Relaxed structures: amorphous La55Zr31Nb14 oxide

A learned potential made each cell by melting and quenching, and DFT then relaxed it at 0 K.

A cell of the glass, with its volume free (La19Nb5O63Zr11), relaxed in r2SCAN+rVV10:
98
Lattice="11.3825 0 0 0 11.3825 0 0 0 11.3825" pbc="T T T"
La 0.252 7.803 0.006
La 5.796 0.392 0.05
O 3.668 1.718 0.116
La 5.585 5.432 0.114
O 1.37 5.826 0.099
O 0.799 10.238 0.102
Zr 2.007 0.455 0.219
La 0.011 4.008 0.199
O 9.853 5.98 0.529
O 6.141 9.434 0.508
La 9.95 0.09 0.734
O 9.552 9.181 0.704
O 0.331 1.619 0.84
O 7.355 4.196 0.923
O 4.268 7.582 1.112
O 7.967 1.173 1.214
O 7.296 6.938 1.291
Zr 3.679 3.087 1.729
O 1.726 3.709 1.812
Nb 8.581 5.502 1.782
O 5.516 2.021 1.942
O 4.369 4.878 2.022
O 2.503 0.603 2.185
O 9.457 3.753 2.328
O 0.762 7.838 2.277
Zr 5.836 8.55 2.343
Zr 7.461 2.68 2.365
La 2.294 6.012 2.739
La 9.833 8.529 2.919
La 2.082 9.717 2.899
O 4.56 9.967 2.887
O 7.542 9.455 3.073
O 11.112 10.592 3.201
O 9.386 6.265 3.338
La 0.962 2.06 3.359
O 7.14 4.709 3.584
O 3.285 2.649 3.756
La 4.822 0.739 3.998
O 6.983 1.865 4.165
O 6.278 7.48 4.227
O 0.931 4.575 4.312
O 4.112 5.799 4.524
O 2.401 8.057 4.495
O 10.025 2.176 4.713
O 2.025 0.012 4.819
La 10.103 4.579 4.761
Nb 5.948 5.559 4.804
Zr 7.332 9.309 5.13
O 9.39 8.669 5.22
O 8.429 11.097 5.342
O 5.753 10.504 5.454
La 10.69 10.715 5.557
Zr 8.297 1.68 5.681
O 5.391 3.837 5.777
La 3.005 4.15 5.825
Zr 2.465 8.04 6.426
Nb 2.383 0.58 6.528
O 4.185 1.275 6.493
O 1.596 2.372 6.49
O 6.649 6.014 6.53
O 7.851 3.441 6.818
O 0.562 8.745 6.883
O 9.701 5.374 7.016
O 4.43 8.079 7.022
O 2.185 6.176 7.057
O 7.244 8.716 7.147
O 0.628 0.205 7.308
O 9.65 1.399 7.256
La 9.7 7.72 7.38
O 2.9 10.291 7.399
O 7.131 0.998 7.522
Zr 5.817 2.869 7.599
La 5.32 10.644 7.681
O 9.554 10.149 7.85
Zr 5.96 7.313 7.968
O 3.947 3.765 8.078
La 0.051 2.347 8.336
Nb 8.373 4.684 8.3
Nb 8.783 0.233 8.57
O 7.921 6.516 8.947
La 0.831 9.985 8.939
O 6.634 4.07 9.001
O 5.065 1.487 9.155
O 9.599 3.862 9.387
La 2.604 5.768 9.383
O 5.748 9.011 9.354
O 1.922 1.028 9.533
O 10.411 8.266 9.489
O 1.429 3.698 9.607
O 10.209 0.726 9.747
Zr 3.357 2.572 9.653
O 4.82 6.685 9.658
O 2.368 8.182 9.878
O 7.722 10.972 10.037
La 7.994 8.516 10.62
Zr 4.229 8.622 10.727
O 3.827 4.119 10.888
O 3.639 10.487 11.099

A cell of the glass, with its volume free (La19Nb5O63Zr11), relaxed in r2SCAN+rVV10:
98
Lattice="11.3885 0 0 0 11.3885 0 0 0 11.3885" pbc="T T T"
O 1.155 1.267 0.065
O 7.403 11.183 0.098
O 9.886 1.221 0.19
O 5.685 4.738 0.433
O 10.088 7.649 0.434
La 2.599 5.573 0.545
La 8.45 6.066 0.739
O 0.687 9.755 0.666
Zr 11.276 0.108 1.148
Zr 2.947 9.418 1.082
O 0.706 3.729 1.441
O 3.252 11.33 1.426
La 8.035 1.278 1.7
O 4.9 9.103 1.756
La 2.524 2.154 2.008
O 3.64 4.171 2.16
La 11.256 7.979 2.395
O 9.671 10.645 2.35
Nb 5.531 4.502 2.508
O 4.142 6.521 2.537
O 6.786 5.947 2.743
O 9.668 6.024 2.719
O 1.36 6.087 2.672
O 6.644 3.071 2.78
O 0.648 0.797 2.941
O 2.109 8.889 2.949
O 7.49 8.635 2.974
Zr 5.597 7.694 3.187
O 9.749 2.199 3.344
La 11.094 4.38 3.473
La 4.875 11.073 3.633
O 7.35 0.103 3.709
O 4.047 1.703 3.719
Nb 8.564 9.933 3.821
Zr 2.863 5.466 3.903
O 9.989 8.648 4.21
O 1.877 3.778 4.303
O 4.773 4.62 4.38
Nb 10.99 1.223 4.494
O 4.551 8.823 4.524
La 8.505 6.678 4.672
Zr 2.558 8.856 4.928
O 2.695 10.814 5.139
O 9.829 11.314 5.079
O 6.202 6.984 5.184
La 7.881 2.263 5.349
O 10.707 5.997 5.285
O 2.266 6.796 5.348
O 1.114 1.373 5.734
La 3.354 2.406 5.712
O 10.379 2.723 5.694
O 7.985 9.31 5.652
O 5.478 11.036 5.94
O 7.96 4.541 5.979
O 0.782 9.022 6.207
O 5.694 2.525 6.399
La 5.731 4.962 6.575
Zr 0.509 6.836 6.605
La 5.82 8.832 6.768
La 9.886 9.761 7.007
O 3.342 9.099 7.134
Zr 1.891 10.846 7.072
O 3.35 4.454 7.15
O 7.818 1.094 7.33
Zr 0.077 2.369 7.456
O 0.454 4.844 7.469
Zr 5.8 0.726 7.552
O 0.03 0.357 7.725
O 3.371 0.71 7.667
O 10.31 7.441 7.778
La 9.188 5.148 8.138
O 7.03 6.345 8.175
O 1.794 6.906 8.327
O 6.486 10.417 8.544
Nb 2.15 4.874 8.588
O 9.956 2.744 8.654
O 1.616 2.89 8.769
O 4.997 7.911 9.016
O 1.636 9.951 8.97
O 6.002 4.151 9.104
Zr 3.032 8.445 9.118
O 9.648 9.986 9.297
O 5.393 1.426 9.521
La 8.55 0.64 9.588
O 3.701 5.541 9.697
Zr 5.765 6.171 9.757
La 3.009 0.769 10.09
La 11.171 8.427 10.059
O 1.149 5.05 10.263
O 9.391 4.97 10.358
O 3.815 9.919 10.522
Nb 5.647 3.034 10.572
La 11.147 3.255 10.815
La 6.141 9.521 10.777
O 6.733 7.26 11.101
O 2.326 7.833 11.117
O 7.303 2.549 11.21
O 3.901 2.65 11.306

A cell of the glass, with its volume free (La21Nb5O66Zr11), relaxed in r2SCAN+rVV10:
103
Lattice="11.6089 0 0 0 11.6089 0 0 0 11.6089" pbc="T T T"
La 1.115 1.558 0.12
O 3.335 2.579 0.204
O 1.732 9.417 0.159
O 0.892 3.978 0.268
O 4.957 5.306 0.405
O 10.322 9.241 0.438
Zr 0.386 7.915 0.543
O 9.503 3.749 0.707
La 6.509 10.499 0.709
O 7.683 5.724 0.843
O 5.562 1.063 0.901
O 10.724 6.137 0.88
O 1.843 6.41 0.935
O 4.355 9.267 1.033
O 8.401 0.36 1.176
La 7.499 2.514 1.389
Zr 10.141 11.08 1.437
O 2.825 0.205 1.527
O 7.25 8.442 1.552
Nb 4.06 1.709 1.762
La 5.203 7.179 1.906
Zr 0.815 4.887 2.03
Nb 9.218 5.207 1.969
O 11.6 0.717 2.05
Zr 2.608 9.706 2.18
O 5.086 3.227 2.402
O 0.787 8.786 2.401
O 2.113 3.419 2.717
O 8.067 4.126 3.092
O 9.82 10.081 3.118
O 10.718 4.269 3.165
O 9.53 6.678 3.181
O 3.518 8.3 3.523
O 6.639 10.48 3.492
O 1.026 6.249 3.646
O 3.816 1.471 3.731
O 7.724 1.561 3.65
O 4.067 5.611 3.85
La 8.22 8.512 3.785
O 6.48 6.952 3.921
O 2.146 10.582 3.95
Zr 3.77 3.613 3.966
La 1.295 1.171 4.12
La 0.021 9.252 4.501
Zr 8.984 3.012 4.614
Nb 7.204 0.088 4.736
Zr 2.574 6.768 4.819
O 10.757 2.23 5.228
La 10.879 5.706 5.162
Zr 5.729 5.823 5.306
O 11.483 11.291 5.348
O 2.543 3.008 5.514
O 5.366 3.801 5.462
O 8.553 10.729 5.615
La 3.849 9.741 5.744
O 9.629 7.638 5.798
O 1.803 8.352 5.793
O 5.709 0.004 5.863
O 8.835 4.497 5.897
O 8.286 1.746 6.118
O 4.29 6.937 6.169
O 1.48 5.692 6.274
Zr 10.052 0.556 6.358
O 2.597 0.207 6.476
La 4.392 1.855 6.572
O 6.903 6.102 6.968
Zr 8.835 6.814 7.492
O 5.502 9.313 7.517
La 1.34 3.475 7.59
O 0.027 1.094 7.711
O 10.542 5.882 7.82
La 7.493 3.619 7.862
O 0.115 9.857 7.859
Nb 1.528 11.125 7.911
O 2.724 9.639 7.985
La 1.219 7.328 8.13
O 6.178 1.71 8.196
O 9.307 0.042 8.277
La 5.244 7.237 8.429
La 6.931 10.813 8.418
O 3.277 2.666 8.461
O 8.611 8.396 8.585
O 9.263 3.082 9.113
O 1.283 5.173 9.157
O 5.309 4.876 9.273
Zr 10.358 1.487 9.368
O 8.099 5.656 9.601
O 3.162 7.285 9.565
O 1.962 0.011 9.653
La 10.253 9.766 9.669
O 0.253 2.687 9.765
La 4.876 1.885 10.079
O 5.264 11.16 10.117
O 11.431 7.647 10.155
La 10.692 4.822 10.268
La 3.452 9.63 10.33
O 7.895 10.009 10.525
O 6.131 7.247 10.645
La 2.865 5.109 10.804
Nb 6.409 5.181 10.79
O 6.733 3.276 10.864
O 10.704 0.286 10.952
La 8.344 7.735 11.194

A cell of the glass, with its volume free (La19Nb5O63Zr11), relaxed in r2SCAN+rVV10:
98
Lattice="11.3649 0 0 0 11.3649 0 0 0 11.3649" pbc="T T T"
O 10.665 5.559 0.065
O 9.217 2.482 0.203
O 8.064 7.561 0.337
Zr 6.322 6.191 0.4
O 6.155 2.022 0.716
La 11.256 0.838 0.872
La 3.93 2.879 1
La 11.31 8.093 1.109
O 4.881 5.005 1.199
O 1.727 4.288 1.403
La 9.41 4.385 1.623
O 2.247 8.85 1.598
O 5.806 7.641 1.866
O 7.75 9.9 1.894
La 3.329 6.519 2.077
Nb 7.777 8.071 2.229
O 10.59 10.246 2.194
O 7.488 5.697 2.336
O 4.501 10.59 2.342
O 1.84 0.082 2.499
O 9.635 7.427 2.501
O 11.156 2.555 2.585
La 6.678 0.889 2.766
O 8.091 2.935 3.017
Nb 2.948 9.921 3.018
O 2.616 2.592 3.148
Nb 1.063 3.98 3.243
O 10.771 4.923 3.606
O 5.432 2.804 3.699
Zr 6.712 4.41 3.667
O 2.29 5.338 3.809
O 3.293 8.187 3.881
O 7.752 7.952 4.145
Zr 10.056 10.312 4.118
O 8.449 0.477 4.257
Zr 1.696 1.146 4.331
O 5.126 5.592 4.255
O 11.169 0.474 4.724
O 11.14 8.706 4.747
La 9.745 2.54 4.776
La 9.758 6.648 4.875
La 5.536 7.839 4.878
O 2.548 10.572 4.85
O 5.95 10.931 4.874
O 0.968 3.083 4.996
La 3.732 3.799 5.204
O 7.997 4.529 5.236
O 3.133 1.491 5.731
O 8.712 9.912 5.812
La 1.831 8.284 5.945
O 0.686 6.094 6.03
Nb 7.429 0.057 6.082
Zr 4.249 11.193 6.195
O 4.136 9.109 6.439
O 8.502 1.57 6.686
O 5.855 1.313 6.757
O 6.561 7.592 6.823
O 10.631 3.605 7.072
O 4.995 4.531 7.059
La 7.077 3.563 7.244
Nb 0.712 4.709 7.244
O 9.442 6.94 7.26
Zr 8.295 8.57 7.382
O 2.322 3.788 7.48
O 6.789 10.345 7.545
O 1.157 8.864 8.037
O 0.282 0.538 8.13
O 3.679 11.297 8.091
O 3.086 6.528 8.189
O 9.447 9.862 8.51
La 5.174 8.389 8.594
La 2.131 1.633 8.934
La 9.87 1.86 8.914
Zr 4.244 4.879 8.889
O 8.524 3.886 8.986
O 0.499 5.559 8.966
La 5.543 0.845 9.155
O 7.625 8.052 9.233
Zr 11.325 10.184 9.182
O 5.705 3.346 9.419
Zr 1.767 7.468 9.455
O 7.734 1.175 9.639
La 9.247 6.189 9.606
O 5.347 6.25 9.949
O 3.269 8.581 10.013
O 2.942 4.007 10.197
O 11.191 8.258 10.244
O 0.442 2.719 10.316
O 5.696 10.157 10.3
La 8.049 9.956 10.581
O 1.353 11.009 10.558
O 10.072 11.192 10.603
O 3.666 1.279 10.72
Zr 7.433 2.906 10.752
Zr 1.043 4.61 10.879
O 7.726 4.885 11.224
O 1.847 6.568 11.336
La 3.499 10.382 11.29

A cell of the glass, with its volume free (La19Nb5O63Zr11), relaxed in r2SCAN+rVV10:
98
Lattice="11.3429 0 0 0 11.3429 0 0 0 11.3429" pbc="T T T"
La 1.756 1.336 0.013
La 7.617 9.116 0.046
O 3.792 2.812 0.131
La 4.662 6.961 0.258
O 0.894 10.373 0.349
La 5.679 0.958 0.488
O 5.827 4.642 0.707
O 2.916 5.317 0.972
O 10.699 1.549 1.119
O 8.076 2.008 1.185
Nb 4.186 4.048 1.537
O 3.076 7.867 1.499
O 6.328 7.992 1.631
O 9.736 9.708 1.581
O 7.241 10.834 1.685
La 2.807 10.036 1.879
Zr 9.078 0.343 2.026
O 11.337 5.093 2.15
O 2.142 1.015 2.439
O 4.648 0.117 2.478
O 5.227 2.594 2.482
La 7.361 3.528 2.789
La 0.582 2.813 2.862
La 1.784 6.689 3.005
O 0.856 9.087 3.039
O 3.02 3.654 3.104
O 5.321 5.633 3.065
O 8.354 5.703 3.11
Zr 6.795 7.083 3.357
Zr 10.238 8.986 3.643
Zr 3.77 1.666 3.685
O 9.763 3.15 3.731
O 7.934 1.089 3.765
La 6.22 10.539 3.824
O 10.15 11.25 3.809
Zr 10.144 5.174 3.935
O 8.159 8.637 3.992
O 10.845 7.073 4.167
O 3.269 10.133 4.436
O 5.503 8.268 4.57
O 0.84 4.691 4.694
O 1.842 1.915 4.806
O 2.899 7.051 4.892
La 1.107 10.971 4.883
O 5.243 0.969 4.958
O 6.624 3.674 4.976
Nb 9.017 0.961 5.377
La 4.673 5.457 5.4
O 7.025 6.326 5.497
O 10.951 9.277 5.551
O 3.988 3.106 5.724
Zr 3.807 8.739 5.765
Zr 1.978 3.633 5.911
O 9.767 4.903 5.988
O 8.088 10.895 6.117
O 10.721 0.972 6.277
Zr 7.756 4.71 6.336
Zr 5.75 2.281 6.413
La 0.197 7.341 6.536
La 7.147 8.513 6.543
O 8.155 2.249 6.555
O 5.147 9.783 6.902
O 2.792 5.124 7.132
O 4.842 7.115 7.074
O 9.255 7.566 7.15
O 1.924 11.001 7.059
O 2.404 8.177 7.341
O 1.028 2.951 7.511
O 6.103 4.07 7.481
Zr 0.656 0.817 8.013
O 5.552 1.155 8.038
La 10.38 3.982 8.248
O 8.322 5.391 8.246
Nb 3.48 6.988 8.486
La 7.758 0.272 8.682
La 3.999 10.77 8.83
O 10.771 6.274 8.87
O 8.168 9.015 8.905
Nb 9.031 7.215 9.017
O 2.295 1.307 9.145
O 10.324 1.794 9.146
La 2.908 3.851 9.239
O 11.234 10.568 9.161
O 4.621 5.582 9.494
O 2.085 6.161 9.551
O 4.078 8.317 9.654
La 6.799 4.54 9.801
O 7.57 2.234 9.955
O 6.278 10.707 10.193
O 7.626 6.824 10.3
O 1.014 3.629 10.523
O 9.559 4.23 10.603
O 10.128 8.165 10.591
Nb 10.68 9.986 10.843
Zr 9.406 2.288 10.934
O 9.18 11.226 10.908
La 0.324 5.661 11.122
O 3.621 11.243 11.18

A cell of the glass, with its volume free (La19Nb5O63Zr11), relaxed in r2SCAN+rVV10:
98
Lattice="11.3977 0 0 0 11.3977 0 0 0 11.3977" pbc="T T T"
O 5.309 1.139 0.035
O 6.142 9.38 0.158
La 5.512 5.088 0.298
O 9.668 7.646 0.414
O 0.842 6.625 0.524
O 3.894 6.723 0.59
O 3.554 3.715 0.724
La 1.174 0.224 0.943
O 8.716 10.161 0.887
La 4.021 8.96 1.068
La 8.787 3.156 1.41
Zr 4.02 1.831 1.513
Zr 10.447 6.108 1.492
La 7.628 8.133 1.578
O 11.054 9.98 1.757
O 3.487 11.185 1.929
O 7.981 0.846 2.006
La 2.397 5.558 2.023
O 10.621 1.177 2.106
O 10.942 4.206 2.117
O 6.671 3.988 2.185
O 2.087 1.914 2.495
Nb 9.531 11.05 2.473
O 8.801 6.226 2.747
O 2.76 7.901 2.97
O 5.557 8.321 3.002
O 4.881 2.049 3.321
O 11.374 6.751 3.307
O 4.345 5.793 3.36
O 8.741 9.258 3.435
La 0.173 2.675 3.758
La 7.089 1.385 4.144
La 3.078 0.418 4.231
O 9.02 2.848 4.154
O 1.795 4.492 4.166
Nb 4.301 7.638 4.164
O 9.195 0.061 4.349
La 5.794 4.395 4.321
Zr 9.775 6.24 4.542
La 1.142 8.652 4.626
O 0.945 10.885 4.704
O 3.709 9.303 5.042
O 6.755 10.746 5.11
Nb 8.383 9.773 5.289
O 10.754 4.56 5.382
O 8.054 5.301 5.481
O 2.608 6.779 5.519
O 1.708 1.903 5.645
O 5.464 6.796 5.565
O 8.907 7.79 5.558
Nb 1.234 5.42 5.656
O 11.352 6.958 5.946
O 4.283 1.068 6.116
O 7.159 2.677 6.173
Zr 9.042 3.388 6.168
O 4.503 3.925 6.504
O 9.715 10.198 6.532
Zr 7.256 6.835 6.622
O 7.065 8.907 6.818
La 5.04 10.339 6.829
La 0.413 0.254 6.87
Zr 3.089 2.519 6.973
O 10.259 2.057 7.089
O 1.944 4.578 7.113
O 1.027 9.32 7.273
La 3.948 6.097 7.595
La 10.31 8.249 7.806
O 6.251 5.788 8.035
O 8.763 4.11 8.18
O 2.984 10.974 8.182
La 6.195 3.375 8.284
O 4.217 8.477 8.282
O 8.359 7.105 8.368
O 1.6 2.345 8.55
O 4.18 2.072 8.807
Zr 2.314 9.114 8.847
O 10.644 6.006 9.032
O 2.167 6.904 8.976
O 5.828 10.989 9.096
La 10.605 2.902 9.333
La 6.636 8.562 9.432
O 4.196 4.585 9.512
O 8.842 9.608 9.666
Zr 8.421 5.539 9.783
O 0.342 8.4 9.848
Zr 4.049 0.281 9.862
Nb 0.759 6.322 10.037
Zr 2.8 3.277 10.073
O 7.103 4.08 10.333
O 1.134 4.43 10.32
O 11.327 11.144 10.476
O 2.936 10.019 10.621
O 9.084 1.932 10.735
O 7.13 6.742 10.91
La 7.458 0.243 10.961
Zr 10.32 9.498 11.028
O 2.731 1.462 11.054
O 9.65 4.9 11.279
